Relaxed point defects in In7Ir8K15O30 (P-1)

Each is one defect in a periodic cell, named by the atoms that it adds and removes. Nearby atoms may have rearranged, and its site needn't be the most stable one. Unless it was free, the lattice is the bulk crystal's, which may come from another functional.

One Ir vacancy (In14Ir15K30O60, charge -3), loosely relaxed in r2SCAN:
119
Lattice="-0.4189 -11.8454 0.002 11.858 0.003 -0.0054 -0.4451 -5.0028 11.6333" pbc="T T T"
In 5.962 -10.269 -0.002
Ir 9.16 -9.467 0.001
Ir 0.487 -8.687 0.011
In 3.667 -7.875 0.005
In 10.079 -6.226 -0.002
In 7.867 -3.921 0.02
Ir 2.322 -2.361 -0.002
Ir 8.642 -0.756 0.009
In 11.821 -0.119 0.002
O 7.834 -10.756 1.012
O 10.974 -9.936 0.975
O 2.281 -9.247 1.006
O 8.644 -7.681 0.959
O 6.357 -5.309 0.958
O 4.112 -2.967 1.012
O 1.923 -0.532 0.997
O 4.544 -11.551 1.07
O 5.549 -8.383 1.084
O 0.053 -6.9 1.09
O 3.272 -6.03 1.057
O 1.148 -3.675 1.104
O 7.312 -2.025 1.101
O 10.342 -1.097 1.145
O 9.436 -4.653 1.273
K 0.388 -1.893 2.744
K 3.203 -12.931 2.842
K 0.943 -10.538 2.817
K 10.471 -8.159 2.829
K 11.472 -4.89 2.821
K 5.952 -3.489 2.844
K 9.213 -2.601 2.822
K 6.488 -12.058 2.917
K 9.558 -11.209 2.928
K 4.086 -9.761 2.937
K 7.364 -8.935 2.907
K 1.865 -7.364 2.907
K 5.056 -6.543 2.911
K 8.105 -5.925 2.934
K 2.827 -4.245 2.918
O 5.042 -13.358 4.742
O -0.475 -11.891 4.745
O 0.54 -8.723 4.75
O 2.234 -2.416 4.737
O 8.301 -12.589 4.837
O 2.807 -11.029 4.831
O 5.966 -10.325 4.827
O 3.612 -7.888 4.82
O 10.005 -6.375 4.757
O 1.426 -5.494 4.819
O 4.615 -4.802 4.85
O 7.707 -3.998 4.766
O 11.001 -3.114 4.823
O 9.082 -9.438 4.86
O 6.885 -7.077 4.873
In 6.896 -13.961 5.809
Ir 10.074 -13.165 5.807
In 1.392 -12.384 5.793
Ir 4.592 -11.58 5.816
Ir 7.786 -10.793 5.819
In 10.978 -10 5.833
Ir 2.306 -9.222 5.809
In 5.485 -8.435 5.834
Ir 8.676 -7.634 5.836
In 0.006 -6.846 5.821
Ir 3.205 -6.058 5.799
Ir 6.399 -5.273 5.839
In 9.602 -4.481 5.811
Ir 0.923 -3.694 5.794
In 4.117 -2.881 5.803
O -0.001 -13.766 6.778
O 6.401 -12.052 6.789
O 9.557 -11.368 6.792
O 4.071 -9.794 6.813
O 7.382 -8.979 6.816
O 1.904 -7.4 6.773
O 4.994 -6.52 6.806
O 8.195 -5.826 6.808
O 2.708 -4.252 6.758
O 8.766 -14.432 6.88
O 3.279 -12.862 6.889
O 0.989 -10.488 6.876
O 10.445 -8.129 6.876
O 11.472 -4.955 6.876
O 5.962 -3.474 6.884
K 1.818 -14.266 8.742
K -0.437 -12.024 8.671
K 5.947 -10.28 8.726
K 3.591 -7.879 8.741
K 6.815 -7.085 8.653
K 1.479 -5.467 8.71
K 4.534 -4.757 8.7
K 10.551 -15.018 8.808
K 5.12 -13.361 8.761
K 8.296 -12.624 8.76
K 2.779 -10.996 8.772
K 9.132 -9.398 8.801
K 0.467 -8.647 8.85
K 7.804 -3.984 8.763
K 10.059 -6.398 8.92
O 11.002 -10.245 10.343
O 7.723 -10.846 10.545
O 8.465 -7.501 10.526
O 0.244 -6.74 10.497
O 6.4 -5.273 10.526
O 9.083 -16.292 10.636
O 3.663 -14.763 10.551
O 6.932 -13.908 10.632
O 1.377 -12.417 10.572
O 4.644 -11.545 10.627
O 2.379 -9.155 10.637
O 5.431 -8.478 10.561
O 3.177 -5.991 10.628
O 0.546 -15.476 10.669
O 10.094 -13.227 10.674
Ir 2.323 -16.046 11.63
Ir 6.432 -12.103 11.625
In 0.866 -10.454 11.611
Ir 4.139 -9.746 11.628
In 5.045 -6.599 11.615

One Ir vacancy (In14Ir15K30O60, charge -2, atomic moments summing to 0.9 μB), loosely relaxed in r2SCAN:
119
Lattice="-0.4189 -11.8454 0.002 11.858 0.003 -0.0054 -0.4451 -5.0028 11.6333" pbc="T T T"
Ir 2.766 -11.048 -0.001
In 5.957 -10.263 -0.002
Ir 9.16 -9.471 -0.002
Ir 0.487 -8.687 0.012
In 3.667 -7.877 0.004
In 10.078 -6.227 -0.002
In 7.859 -3.929 0.025
Ir 2.308 -2.364 0.001
Ir 8.657 -0.766 0.009
In 11.833 -0.083 0.003
O 7.843 -10.786 0.994
O 10.972 -9.94 0.979
O 2.283 -9.254 0.999
O 8.643 -7.688 0.952
O 3.263 -6.021 1.049
O 6.347 -5.308 0.957
O 4.083 -2.958 0.996
O 1.914 -0.541 1.006
O 4.544 -11.561 1.059
O 5.552 -8.385 1.079
O 0.057 -6.897 1.088
O 1.19 -3.637 1.092
O 7.326 -2.022 1.1
O 10.315 -1.093 1.114
O 9.442 -4.638 1.263
K 0.951 -10.526 2.834
K 10.472 -8.158 2.834
K 11.475 -4.893 2.826
K 9.206 -2.609 2.846
K 0.376 -1.883 2.779
K 3.204 -12.915 2.866
K 6.48 -12.057 2.933
K 9.558 -11.213 2.947
K 4.09 -9.762 2.943
K 7.366 -8.94 2.91
K 1.867 -7.371 2.911
K 5.054 -6.55 2.916
K 8.108 -5.923 2.932
K 2.831 -4.258 2.944
K 5.942 -3.488 2.852
O 5.041 -13.36 4.742
O -0.475 -11.89 4.742
O 2.232 -2.417 4.735
O 8.299 -12.59 4.835
O 2.805 -11.027 4.833
O 5.966 -10.325 4.826
O 0.539 -8.723 4.751
O 3.61 -7.888 4.821
O 10.006 -6.372 4.754
O 1.425 -5.494 4.819
O 7.705 -3.998 4.764
O 11.001 -3.116 4.822
O 9.082 -9.438 4.858
O 6.887 -7.077 4.87
O 4.616 -4.804 4.851
In 6.893 -13.962 5.812
Ir 10.073 -13.164 5.806
In 1.392 -12.384 5.797
Ir 4.591 -11.58 5.816
Ir 7.785 -10.793 5.818
In 10.978 -10 5.832
Ir 2.305 -9.221 5.81
In 5.485 -8.436 5.829
Ir 8.677 -7.633 5.834
In 0.006 -6.847 5.816
Ir 3.206 -6.059 5.8
Ir 6.4 -5.274 5.839
In 9.6 -4.481 5.81
Ir 0.922 -3.694 5.795
In 4.118 -2.881 5.807
O -0.003 -13.764 6.778
O 6.4 -12.052 6.788
O 9.556 -11.368 6.792
O 4.071 -9.795 6.812
O 7.383 -8.979 6.815
O 1.903 -7.398 6.775
O 4.995 -6.521 6.806
O 8.197 -5.827 6.81
O 2.709 -4.252 6.76
O 8.766 -14.431 6.878
O 3.279 -12.862 6.889
O 0.986 -10.488 6.878
O 10.445 -8.128 6.878
O 11.47 -4.957 6.879
O 5.959 -3.477 6.888
K 6.816 -7.092 8.634
K 1.818 -14.265 8.734
K -0.443 -12.016 8.671
K 5.943 -10.282 8.72
K 3.601 -7.891 8.721
K 1.477 -5.467 8.686
K 4.538 -4.767 8.699
K 7.805 -3.978 8.748
K 10.551 -15.003 8.793
K 5.115 -13.36 8.756
K 8.287 -12.621 8.754
K 2.779 -11.001 8.762
K 9.13 -9.402 8.792
K 0.467 -8.656 8.821
K 10.075 -6.39 8.891
O 11.007 -10.225 10.357
O 7.721 -10.838 10.549
O 8.461 -7.456 10.541
O 0.286 -6.748 10.529
O 6.432 -5.283 10.546
O 9.09 -16.306 10.63
O 3.656 -14.778 10.555
O 6.931 -13.911 10.637
O 1.375 -12.424 10.571
O 4.641 -11.539 10.633
O 2.369 -9.147 10.634
O 5.434 -8.47 10.57
O 3.157 -6.012 10.642
O 0.545 -15.48 10.668
O 10.091 -13.227 10.68
Ir 6.428 -12.103 11.624
In 0.871 -10.471 11.602
Ir 4.134 -9.744 11.625
In 5.051 -6.598 11.618

One In vacancy (In13Ir16K30O60, charge -3), loosely relaxed in r2SCAN:
119
Lattice="-0.4189 -11.8454 0.002 11.858 0.003 -0.0054 -0.4451 -5.0028 11.6333" pbc="T T T"
In 5.864 -10.167 0.012
Ir 9.139 -9.48 0.001
Ir 6.879 -7.088 0.017
Ir 4.597 -4.715 0.006
Ir 2.282 -2.378 -0.001
Ir 8.658 -0.787 0.001
In 11.849 -0.008 0
O 7.825 -10.827 0.962
O 10.941 -9.986 1.01
O 2.171 -9.348 0.974
O 8.69 -7.697 1.004
O 6.392 -5.271 1.001
O 0.89 -3.648 0.956
O 4.047 -2.885 1.009
O 10.438 -1.367 0.997
O 1.842 -0.566 1.007
O 4.508 -11.578 1.074
O 0.024 -6.928 1.082
O 3.251 -5.803 1.136
O 9.646 -4.436 1.082
O 7.336 -2.061 1.085
O 5.751 -8.402 1.169
K 4.058 -9.63 2.735
K 1.989 -7.43 2.713
K 0.96 -10.541 2.849
K 5.013 -6.583 2.777
K 3.18 -12.849 2.879
K 6.418 -12.04 2.899
K 9.554 -11.328 2.869
K 7.435 -8.974 2.928
K 10.518 -8.221 2.859
K 8.173 -5.864 2.864
K 11.5 -4.982 2.885
K 2.736 -4.143 2.925
K 5.859 -3.485 2.861
K 9.162 -2.592 2.903
K 0.44 -1.895 2.86
O 5.027 -13.367 4.743
O -0.474 -11.893 4.749
O 0.562 -8.707 4.742
O 10.023 -6.359 4.732
O 7.711 -3.987 4.735
O 8.288 -12.591 4.826
O 2.81 -11.004 4.827
O 5.966 -10.326 4.807
O 3.598 -7.876 4.815
O 6.921 -7.062 4.814
O 1.442 -5.476 4.833
O 4.598 -4.8 4.842
O 11.003 -3.114 4.827
O 2.233 -2.398 4.788
O 9.11 -9.457 4.851
In 6.866 -13.959 5.818
Ir 10.069 -13.159 5.807
In 1.413 -12.364 5.848
Ir 4.59 -11.573 5.806
Ir 7.781 -10.792 5.801
In 11 -9.999 5.808
Ir 2.319 -9.212 5.815
In 5.487 -8.433 5.771
Ir 8.691 -7.63 5.804
In 0.034 -6.845 5.798
Ir 3.213 -6.056 5.809
Ir 6.403 -5.276 5.804
In 9.598 -4.471 5.81
Ir 0.925 -3.684 5.826
In 4.114 -2.883 5.851
O -0.014 -13.733 6.804
O 6.393 -12.049 6.775
O 9.547 -11.363 6.78
O 4.08 -9.794 6.807
O 7.389 -8.96 6.78
O 1.91 -7.39 6.792
O 5.033 -6.544 6.777
O 8.196 -5.825 6.784
O 2.694 -4.258 6.8
O 8.754 -14.43 6.871
O 3.297 -12.847 6.897
O 0.993 -10.479 6.897
O 10.466 -8.125 6.868
O 11.467 -4.962 6.885
O 5.964 -3.494 6.88
K 8.194 -12.622 8.729
K -0.546 -11.875 8.685
K 5.95 -10.278 8.68
K 9.128 -9.448 8.698
K 3.644 -7.94 8.709
K 6.906 -7.081 8.675
K 4.552 -4.856 8.677
K 10.564 -14.954 8.774
K 0.556 -8.675 8.79
K 10.024 -6.323 8.779
K 1.441 -5.517 8.757
K 7.76 -3.918 8.793
K 1.879 -14.205 8.885
K 2.839 -11.117 8.936
K 4.966 -13.339 8.989
O 3.678 -15.004 10.473
O 1.132 -12.377 10.463
O 7.768 -10.793 10.536
O 5.498 -8.422 10.51
O 9.093 -16.318 10.628
O 0.516 -15.518 10.62
O 6.948 -13.877 10.644
O 10.04 -13.216 10.629
O 4.761 -11.415 10.642
O 10.955 -9.926 10.565
O 2.388 -9.144 10.64
O 8.722 -7.593 10.639
O 0.016 -6.917 10.621
O 3.148 -6.082 10.626
O 6.471 -5.286 10.581
Ir 2.303 -16.069 11.618
Ir 0.026 -13.711 11.621
In 9.625 -11.316 11.622
In 1.038 -10.63 11.63
In 7.318 -8.946 11.61
Ir 10.513 -8.167 11.626
In 5.031 -6.567 11.616

One In vacancy (In13Ir16K30O60, charge -2, atomic moments summing to 0.9 μB), loosely relaxed in r2SCAN:
119
Lattice="-0.4189 -11.8454 0.002 11.858 0.003 -0.0054 -0.4451 -5.0028 11.6333" pbc="T T T"
In 5.873 -10.18 0.01
Ir 9.139 -9.477 -0.004
Ir 6.865 -7.089 0.014
Ir 4.594 -4.731 0.003
Ir 8.662 -0.784 0.001
In 11.849 -0.008 -0.004
O 7.827 -10.818 0.957
O 10.947 -9.977 1.002
O 2.146 -9.372 0.96
O 8.662 -7.689 0.985
O 6.383 -5.277 1.007
O 0.899 -3.647 0.951
O 4.055 -2.917 0.988
O 10.441 -1.364 0.993
O 1.851 -0.56 0.999
O 4.5 -11.57 1.075
O 0.03 -6.936 1.083
O 3.261 -5.798 1.123
O 9.648 -4.436 1.077
O 7.336 -2.058 1.079
O 5.757 -8.391 1.153
K 1.983 -7.422 2.739
K 4.066 -9.639 2.764
K 5.014 -6.582 2.81
K 3.185 -12.865 2.883
K 6.425 -12.043 2.908
K 9.554 -11.328 2.873
K 0.955 -10.553 2.882
K 7.43 -8.975 2.943
K 10.503 -8.218 2.866
K 8.177 -5.857 2.88
K 11.496 -4.976 2.895
K 2.734 -4.148 2.938
K 5.868 -3.479 2.879
K 9.166 -2.588 2.907
K 0.44 -1.895 2.864
O 5.028 -13.365 4.744
O -0.474 -11.892 4.747
O 0.56 -8.706 4.738
O 10.022 -6.36 4.733
O 7.712 -3.986 4.737
O 8.29 -12.59 4.827
O 2.812 -11.007 4.825
O 5.964 -10.326 4.808
O 3.599 -7.878 4.813
O 6.919 -7.062 4.815
O 1.441 -5.478 4.831
O 4.598 -4.799 4.841
O 11.004 -3.113 4.827
O 2.234 -2.399 4.783
O 9.107 -9.458 4.85
In 6.869 -13.958 5.818
Ir 10.069 -13.158 5.807
In 1.412 -12.366 5.843
Ir 4.591 -11.573 5.808
Ir 7.781 -10.792 5.803
In 10.998 -9.998 5.808
Ir 2.318 -9.213 5.812
In 5.488 -8.433 5.775
Ir 8.69 -7.63 5.805
In 0.031 -6.845 5.8
Ir 3.212 -6.056 5.807
Ir 6.403 -5.275 5.806
In 9.599 -4.47 5.811
Ir 0.925 -3.684 5.824
In 4.115 -2.883 5.848
O -0.012 -13.733 6.803
O 6.392 -12.051 6.779
O 9.547 -11.362 6.781
O 4.077 -9.794 6.81
O 7.388 -8.96 6.783
O 1.909 -7.391 6.789
O 5.032 -6.543 6.778
O 8.196 -5.825 6.785
O 2.695 -4.258 6.797
O 8.755 -14.428 6.871
O 3.295 -12.847 6.899
O 0.994 -10.48 6.896
O 10.464 -8.126 6.869
O 11.468 -4.962 6.885
O 5.964 -3.491 6.882
K 8.208 -12.624 8.721
K -0.541 -11.869 8.669
K 5.955 -10.276 8.655
K 9.126 -9.449 8.696
K 3.642 -7.926 8.7
K 6.904 -7.083 8.672
K 1.442 -5.52 8.744
K 4.557 -4.851 8.663
K 10.562 -14.954 8.761
K 0.548 -8.667 8.778
K 10.025 -6.323 8.776
K 7.767 -3.927 8.782
K 1.874 -14.211 8.854
K 2.826 -11.11 8.906
K 4.968 -13.351 8.961
O 3.665 -15.008 10.487
O 1.126 -12.39 10.477
O 7.751 -10.805 10.55
O 5.483 -8.441 10.526
O 9.097 -16.31 10.633
O 0.521 -15.513 10.616
O 6.94 -13.873 10.639
O 10.061 -13.21 10.643
O 10.956 -9.928 10.568
O 2.391 -9.152 10.634
O 8.723 -7.593 10.645
O 0.024 -6.913 10.626
O 3.154 -6.061 10.64
O 6.47 -5.286 10.583
O 4.778 -11.4 10.666
Ir 2.303 -16.06 11.619
Ir 0.035 -13.712 11.623
In 9.626 -11.31 11.624
In 1.025 -10.62 11.628
In 7.322 -8.943 11.618
Ir 10.516 -8.163 11.626
Ir 1.841 -7.382 11.627
In 5.037 -6.565 11.618

One interstitial O atom (In14Ir16K30O61, charge -2), loosely relaxed in r2SCAN:
121
Lattice="-0.4189 -11.8454 0.002 11.858 0.003 -0.0054 -0.4451 -5.0028 11.6333" pbc="T T T"
In 11.426 -11.849 0.021
Ir 0.474 -8.696 0.004
In 1.391 -5.539 0.003
Ir 10.956 -3.153 0.026
Ir 2.284 -2.376 0.026
Ir 8.67 -0.792 0
O 5.608 -8.328 0.828
O 7.847 -10.82 0.937
O 2.244 -9.26 0.945
O 8.64 -7.657 0.888
O 6.382 -5.301 0.892
O 4.517 -11.589 1.005
O 10.944 -9.94 1.002
O 3.258 -5.99 1.019
O 0.904 -3.641 1.006
O 4.068 -2.95 1.002
O 10.434 -1.359 1.016
O 1.874 -0.546 1.017
O 0.051 -6.914 1.087
O 9.641 -4.434 1.103
O 7.334 -2.05 1.084
K 7.551 -8.974 2.834
K 3.185 -12.941 2.906
K 9.517 -11.33 2.931
K 0.896 -10.524 2.883
K 3.768 -10.024 2.908
K 10.476 -8.193 2.901
K 5.064 -6.353 2.878
K 8.132 -5.89 2.893
K 11.469 -4.978 2.95
K 5.904 -3.46 2.908
K 9.141 -2.577 2.941
K 0.421 -1.898 2.898
K 6.383 -11.939 2.954
K 1.996 -7.421 2.962
K 2.751 -4.25 2.951
O 5.384 -8.554 3.433
O -0.484 -11.906 4.735
O 5.01 -13.393 4.78
O 0.521 -8.73 4.782
O 10.018 -6.361 4.753
O 7.705 -3.991 4.761
O 10.981 -3.136 4.821
O 2.216 -2.434 4.764
O 8.279 -12.606 4.873
O 9.08 -9.478 4.912
O 7.01 -6.96 4.918
O 1.416 -5.493 4.879
O 4.572 -4.804 4.933
O 2.769 -11.053 4.971
O 6.004 -10.525 5.001
O 3.419 -7.848 5
In 5.471 -8.457 5.461
In 6.862 -13.979 5.838
Ir 10.063 -13.179 5.82
In -0.002 -6.86 5.843
In 9.585 -4.482 5.82
Ir 0.899 -3.699 5.841
In 1.366 -12.406 5.868
Ir 4.576 -11.623 5.925
Ir 7.78 -10.831 5.907
In 10.978 -10.021 5.852
Ir 2.267 -9.231 5.928
Ir 8.686 -7.632 5.867
Ir 3.172 -6.06 5.914
Ir 6.399 -5.271 5.885
In 4.089 -2.893 5.881
O -0.039 -13.758 6.819
O 9.618 -11.402 6.84
O 4.089 -9.782 6.822
O 7.343 -8.957 6.782
O 5.026 -6.576 6.796
O 8.217 -5.811 6.845
O 8.759 -14.446 6.888
O 6.403 -12.121 6.874
O 10.492 -8.155 6.922
O 1.837 -7.387 6.883
O 11.446 -4.963 6.917
O 2.655 -4.216 6.859
O 5.931 -3.451 6.95
O 3.196 -12.917 6.974
O 0.912 -10.56 6.972
K 5.948 -10.251 8.627
K 3.664 -7.921 8.647
K 6.859 -7.133 8.606
K 1.776 -14.269 8.745
K 8.254 -12.622 8.715
K -0.478 -11.919 8.737
K 2.806 -10.999 8.731
K 9.116 -9.461 8.657
K 4.527 -4.819 8.681
K 7.788 -3.97 8.747
K 10.531 -14.981 8.765
K 5.069 -13.376 8.774
K 0.521 -8.661 8.781
K 10.013 -6.346 8.78
K 1.407 -5.537 8.76
O 3.612 -14.829 10.537
O 7.801 -10.769 10.511
O 5.447 -8.444 10.541
O 9.113 -16.321 10.644
O 6.964 -13.91 10.574
O 1.342 -12.419 10.577
O 4.64 -11.49 10.578
O 10.96 -9.925 10.582
O 6.47 -5.305 10.561
O 0.514 -15.5 10.653
O 10.092 -13.214 10.655
O 2.352 -9.148 10.657
O 8.737 -7.596 10.665
O 0.026 -6.912 10.674
O 3.125 -6.06 10.659
Ir 6.442 -12.084 11.504
Ir 2.301 -16.075 11.613
In 5.504 -15.26 11.617
Ir 8.706 -14.474 11.599
In 3.252 -12.899 11.629
In 9.617 -11.291 11.627
Ir 4.138 -9.726 11.599
In 7.33 -8.937 11.609
In 5.039 -6.59 11.616

One interstitial O atom (In14Ir16K30O61, charge -1, atomic moments summing to 0.9 μB), loosely relaxed in r2SCAN:
121
Lattice="-0.4189 -11.8454 0.002 11.858 0.003 -0.0054 -0.4451 -5.0028 11.6333" pbc="T T T"
In 1.386 -5.536 0.001
Ir 10.95 -3.152 0.012
Ir 2.277 -2.375 0.015
In 11.842 -0.002 0.004
O 7.853 -10.823 0.93
O 2.231 -9.252 0.937
O 5.574 -8.343 0.925
O 8.652 -7.651 0.889
O 6.355 -5.313 0.943
O 4.509 -11.587 1.003
O 10.94 -9.935 0.984
O 3.256 -6.002 1.046
O 0.898 -3.637 0.993
O 4.059 -2.945 0.994
O 10.43 -1.364 1
O 1.871 -0.542 0.999
O 0.044 -6.907 1.071
O 9.637 -4.433 1.09
O 7.331 -2.06 1.069
K 7.679 -8.996 2.795
K 3.185 -12.94 2.893
K 6.409 -11.99 2.898
K 9.545 -11.356 2.915
K 0.89 -10.528 2.874
K 3.752 -9.984 2.863
K 10.519 -8.175 2.894
K 1.922 -7.395 2.945
K 5.071 -6.575 2.922
K 8.145 -5.873 2.892
K 11.459 -4.955 2.943
K 2.76 -4.247 2.941
K 5.882 -3.5 2.904
K 9.138 -2.582 2.936
K 0.427 -1.894 2.89
O 5.56 -8.832 3.637
O -0.483 -11.893 4.747
O 5.008 -13.375 4.783
O 0.532 -8.718 4.782
O 10.009 -6.358 4.761
O 7.703 -3.986 4.767
O 10.983 -3.12 4.831
O 2.217 -2.424 4.769
O 8.28 -12.592 4.874
O 2.78 -11.044 4.936
O 6.018 -10.603 4.935
O 9.086 -9.469 4.914
O 3.465 -7.835 4.941
O 6.983 -6.952 4.916
O 1.415 -5.486 4.872
O 4.581 -4.807 4.895
In 5.483 -8.426 5.632
In 6.86 -13.97 5.837
Ir 10.062 -13.168 5.825
In -0.005 -6.849 5.848
In 9.585 -4.47 5.828
Ir 0.902 -3.689 5.839
In 1.373 -12.393 5.856
Ir 4.572 -11.606 5.905
Ir 7.781 -10.814 5.894
In 10.981 -10.01 5.854
Ir 2.283 -9.22 5.89
Ir 8.681 -7.622 5.864
Ir 3.18 -6.049 5.885
Ir 6.395 -5.255 5.881
In 4.092 -2.893 5.867
O -0.033 -13.745 6.819
O 9.587 -11.385 6.839
O 4.094 -9.772 6.816
O 7.337 -8.955 6.796
O 5.02 -6.553 6.812
O 8.205 -5.807 6.843
O 2.664 -4.223 6.844
O 8.752 -14.431 6.889
O 6.397 -12.1 6.867
O 10.478 -8.148 6.919
O 1.861 -7.385 6.853
O 11.448 -4.955 6.914
O 5.925 -3.444 6.943
O 3.225 -12.889 6.959
O 0.941 -10.529 6.95
K 6.87 -7.113 8.648
K 1.788 -14.263 8.737
K 8.243 -12.629 8.729
K -0.48 -11.906 8.728
K 2.807 -10.993 8.743
K 5.934 -10.269 8.662
K 9.105 -9.453 8.683
K 3.648 -7.903 8.677
K 4.523 -4.802 8.699
K 7.777 -3.959 8.749
K 10.531 -14.975 8.761
K 5.071 -13.375 8.781
K 0.521 -8.649 8.778
K 10.011 -6.337 8.783
K 1.406 -5.532 8.753
O 3.62 -14.811 10.542
O 7.76 -10.79 10.53
O 5.435 -8.461 10.548
O 9.104 -16.316 10.635
O 0.514 -15.493 10.639
O 6.937 -13.904 10.599
O 10.083 -13.208 10.64
O 1.338 -12.41 10.563
O 4.632 -11.508 10.613
O 10.954 -9.926 10.566
O 6.461 -5.299 10.562
O 2.35 -9.155 10.658
O 8.723 -7.604 10.658
O 0.022 -6.909 10.661
O 3.121 -6.053 10.652
Ir 2.295 -16.068 11.604
In 5.499 -15.259 11.63
Ir 8.701 -14.472 11.588
Ir 0.021 -13.693 11.621
In 3.234 -12.897 11.621
Ir 6.425 -12.091 11.553
In 9.613 -11.287 11.616
Ir 4.125 -9.733 11.619
In 7.312 -8.948 11.623
In 5.031 -6.592 11.611
Ir 8.221 -5.797 11.623

One interstitial K atom (In14Ir16K31O60, charge +1), loosely relaxed in r2SCAN:
121
Lattice="-0.4189 -11.8454 0.002 11.858 0.003 -0.0054 -0.4451 -5.0028 11.6333" pbc="T T T"
In -0.393 -11.847 0.021
Ir 2.767 -11.046 0.008
Ir 9.17 -9.461 0.031
In 3.678 -7.881 0.011
Ir 6.864 -7.087 0.013
In 10.063 -6.305 0
Ir 4.567 -4.734 0.003
Ir 10.973 -3.158 0.014
Ir 2.287 -2.373 0
In 5.475 -1.578 0.037
In 5.958 -10.242 0.053
In 7.772 -3.963 0.084
Ir 8.701 -0.79 0.059
O 7.875 -10.801 1.007
O 10.986 -9.928 0.987
O 2.27 -9.243 0.969
O 8.648 -7.664 0.977
O 6.334 -5.305 0.997
O 0.918 -3.636 0.969
O 4.052 -2.944 0.982
O 10.484 -1.369 1.005
O 1.898 -0.538 0.986
O 4.516 -11.541 1.081
O 5.56 -8.362 1.085
O 0.048 -6.92 1.056
O 3.251 -6.004 1.056
O 9.668 -4.446 1.086
O 7.354 -2.06 1.101
K 3.189 -12.881 2.885
K 6.462 -12.057 2.931
K 9.598 -11.318 2.89
K 0.991 -10.508 2.858
K 7.378 -8.96 2.914
K 10.484 -8.201 2.872
K 1.872 -7.376 2.929
K 5.037 -6.555 2.921
K 8.187 -5.85 2.873
K 11.466 -4.952 2.916
K 2.724 -4.208 2.89
K 5.866 -3.46 2.872
K 9.196 -2.572 2.909
K 0.451 -1.879 2.867
K 4.097 -9.74 2.967
O 5.021 -13.347 4.735
O -0.454 -11.875 4.715
O 10 -6.369 4.722
O 7.723 -3.968 4.664
O 2.219 -2.412 4.741
O 8.306 -12.586 4.803
O 2.81 -11.005 4.846
O 5.969 -10.336 4.818
O 9.095 -9.464 4.823
O 0.553 -8.707 4.755
O 3.595 -7.876 4.829
O 6.907 -7.098 4.758
O 1.403 -5.48 4.817
O 4.543 -4.784 4.775
O 10.986 -3.102 4.798
Ir 6.383 -5.27 5.635
In 6.882 -13.953 5.758
Ir 10.082 -13.147 5.768
In 1.4 -12.361 5.797
Ir 4.592 -11.575 5.814
Ir 7.79 -10.805 5.782
In 10.994 -9.996 5.782
Ir 2.31 -9.207 5.826
In 5.491 -8.431 5.791
Ir 8.677 -7.644 5.773
In -0.003 -6.843 5.804
Ir 3.18 -6.045 5.782
In 9.588 -4.464 5.771
Ir 0.892 -3.676 5.784
In 4.092 -2.875 5.781
O 5.013 -6.492 6.727
O 8.155 -5.83 6.703
O 2.636 -4.241 6.741
O 8.778 -14.394 6.827
O -0.011 -13.72 6.767
O 6.405 -12.066 6.766
O 9.578 -11.365 6.756
O 4.085 -9.778 6.809
O 7.392 -9.006 6.755
O 1.896 -7.377 6.788
O 5.955 -3.501 6.797
O 3.281 -12.86 6.887
O 0.975 -10.481 6.891
O 10.435 -8.123 6.86
O 11.433 -4.949 6.866
K 6.425 -5.321 8.369
K 9.258 -9.567 8.646
K 10.664 -14.947 8.722
K 1.779 -14.161 8.698
K 5.094 -13.406 8.736
K 8.252 -12.506 8.677
K -0.454 -11.898 8.693
K 2.802 -10.993 8.734
K 5.863 -10.404 8.687
K 3.638 -7.89 8.7
K 1.271 -5.601 8.734
K 0.531 -8.65 8.752
K 9.967 -6.324 8.771
K 3.953 -4.646 8.76
K 7.776 -15.35 8.905
K 7.097 -7.762 8.855
O 0.566 -15.492 10.622
O 3.662 -14.764 10.581
O 10.085 -13.219 10.64
O 1.356 -12.403 10.551
O 7.731 -10.801 10.569
O 10.96 -9.942 10.561
O 2.358 -9.16 10.647
O 5.436 -8.478 10.588
O 0.022 -6.913 10.647
O 9.143 -16.311 10.704
O 6.935 -13.864 10.686
O 4.639 -11.539 10.662
O 8.748 -7.607 10.716
O 3.134 -6.041 10.671
O 6.488 -5.277 10.728
Ir 0.046 -13.692 11.616
In 0.942 -10.541 11.625
